Relaxed structures: P21/m ZrTe3(10-1) on Im-3m W(110)

2 cells of ZrTe3(10-1) on 12 of W(110), with [010] along [1-12]; the film is strained by −1.4% and −2.6% in the plane and +1.0% along its normal. The learned potential PET-MAD placed the film on the substrate, for up to three pairs of terminations. DFT then relaxed up to 6 Å on each side of the interface, with the rest of the substrate held and the rest of the film rigid, and the same atoms of each slab alone.

The interface (36 Te, 72 W and 12 Zr atoms), relaxed in r2SCAN+rVV10:
120
Lattice="0 7.7376 0 -10.9426 0 0 0 0 40.32" pbc="T T F"
W -10.03 1.292 6.54
W -7.294 1.292 6.54
W -4.559 1.292 6.54
W -1.823 1.292 6.54
W -8.206 3.872 6.54
W -5.47 3.872 6.54
W -2.735 3.872 6.54
W 0.001 3.872 6.54
W -9.118 6.451 6.54
W -6.382 6.451 6.54
W -3.647 6.451 6.54
W -0.911 6.451 6.54
W -10.941 0.001 8.691
W -8.206 0.001 8.691
W -5.47 0.001 8.691
W -2.734 0.001 8.691
W -9.118 2.58 8.691
W -6.382 2.58 8.691
W -3.646 2.58 8.691
W -0.911 2.58 8.691
W -10.029 5.16 8.691
W -7.294 5.16 8.691
W -4.558 5.16 8.691
W -1.823 5.16 8.691
W -10.031 1.29 10.919
W -7.295 1.29 10.919
W -4.559 1.29 10.919
W -1.824 1.29 10.919
W -8.207 3.869 10.919
W -5.471 3.869 10.919
W -2.736 3.869 10.919
W 0 3.869 10.919
W -9.119 6.448 10.919
W -6.383 6.448 10.919
W -3.647 6.448 10.919
W -0.912 6.448 10.919
W -6.384 2.575 13.14
W -0.914 2.585 13.144
W -4.564 5.161 13.143
W -2.731 7.736 13.145
W -5.473 0.001 13.156
W 0 0.005 13.159
W -9.122 2.58 13.159
W -3.647 2.579 13.152
W -10.03 5.159 13.154
W -7.298 5.157 13.156
W -1.822 5.162 13.159
W -8.21 7.736 13.152
W -10.033 1.305 15.397
W -7.296 1.283 15.402
W -4.551 1.283 15.374
W -1.822 1.294 15.39
W -10.938 3.887 15.403
W -8.22 3.853 15.38
W -5.464 3.872 15.374
W -2.742 3.873 15.383
W -6.4 6.445 15.38
W -3.651 6.446 15.386
W -9.126 6.464 15.42
W -0.897 6.457 15.383
W -6.361 2.571 17.511
W -4.625 5.168 17.544
W -2.691 7.73 17.518
W -8.226 0.016 17.625
W -5.459 0.001 17.616
W -3.649 2.582 17.629
W -0.902 2.575 17.567
W -10.029 5.12 17.612
W -7.342 5.129 17.56
W -1.854 5.163 17.597
W -10.909 0.023 17.657
W -9.115 2.597 17.668
Te -3.905 0.742 19.81
Te -6.901 6.525 19.813
Te -3.451 4.386 19.861
Te -0.488 6.159 19.862
Te -7.446 2.472 19.986
Te -0.645 2.18 20.235
Zr -9.374 0.395 20.806
Zr -9.543 4.152 20.856
Zr -2.946 2.191 22.283
Zr -2.944 6.055 22.381
Te -5.074 4.07 22.724
Te -8.587 6.108 22.694
Te -5.038 0.181 22.844
Te -8.605 2.248 22.892
Te -0.863 0.232 23.079
Te -0.869 4.125 23.076
Te -2.985 2.134 25.336
Te -2.985 6.003 25.336
Te -6.211 0.188 25.601
Te -9.804 2.153 25.624
Te -6.211 4.057 25.601
Te -9.804 6.022 25.624
Zr -0.962 0.208 26.254
Zr -0.962 4.077 26.254
Zr -5.203 2.133 27.589
Zr -5.203 6.002 27.589
Te -7.301 0.187 28.218
Te -10.901 2.159 28.237
Te -7.301 4.056 28.218
Te -10.901 6.028 28.237
Te -3.179 0.205 28.507
Te -3.179 4.074 28.507
Te -5.345 2.138 30.664
Te -5.345 6.006 30.664
Te -8.689 0.203 31.076
Te -1.214 2.14 31.143
Te -8.689 4.072 31.076
Te -1.214 6.009 31.143
Zr -3.365 0.204 31.66
Zr -3.365 4.073 31.66
Zr -7.367 2.135 32.848
Zr -7.367 6.004 32.848
Te -2.433 2.141 33.652
Te -2.433 6.01 33.652
Te -9.35 0.2 33.836
Te -9.35 4.068 33.836
Te -5.483 0.198 33.926
Te -5.483 4.067 33.926

The strained slab of P21/m ZrTe3(10-1) alone (36 Te and 12 Zr atoms), relaxed in r2SCAN+rVV10:
48
Lattice="0 7.7376 0 -10.9426 0 0 0 0 28" pbc="T T F"
Te -0.684 2.218 6.928
Te -0.684 6.087 6.929
Te -7.728 2.218 7.061
Te -7.728 6.087 7.061
Te -3.734 0.286 7.261
Te -3.734 4.155 7.261
Zr -9.769 0.284 8.021
Zr -9.769 4.153 8.021
Zr -2.779 2.22 9.26
Zr -2.779 6.089 9.26
Te -4.93 0.285 9.748
Te -8.377 2.218 9.749
Te -4.93 4.154 9.748
Te -8.377 6.087 9.749
Te -0.802 0.286 10.238
Te -0.802 4.155 10.238
Te -3.004 2.214 12.422
Te -3.004 6.083 12.422
Te -6.231 0.268 12.687
Te -9.824 2.233 12.711
Te -6.231 4.137 12.687
Te -9.824 6.101 12.711
Zr -0.981 0.288 13.34
Zr -0.981 4.157 13.34
Zr -5.223 2.213 14.675
Zr -5.223 6.082 14.675
Te -7.32 0.267 15.304
Te -10.92 2.239 15.323
Te -7.32 4.136 15.304
Te -10.92 6.108 15.323
Te -3.198 0.285 15.593
Te -3.198 4.154 15.593
Te -5.364 2.217 17.751
Te -5.364 6.086 17.751
Te -8.708 0.283 18.162
Te -1.233 2.22 18.23
Te -8.708 4.152 18.162
Te -1.233 6.089 18.23
Zr -3.384 0.284 18.747
Zr -3.384 4.153 18.747
Zr -7.387 2.215 19.934
Zr -7.387 6.084 19.934
Te -2.453 2.221 20.738
Te -2.453 6.09 20.738
Te -9.369 0.279 20.923
Te -9.369 4.148 20.923
Te -5.503 0.278 21.013
Te -5.503 4.147 21.013
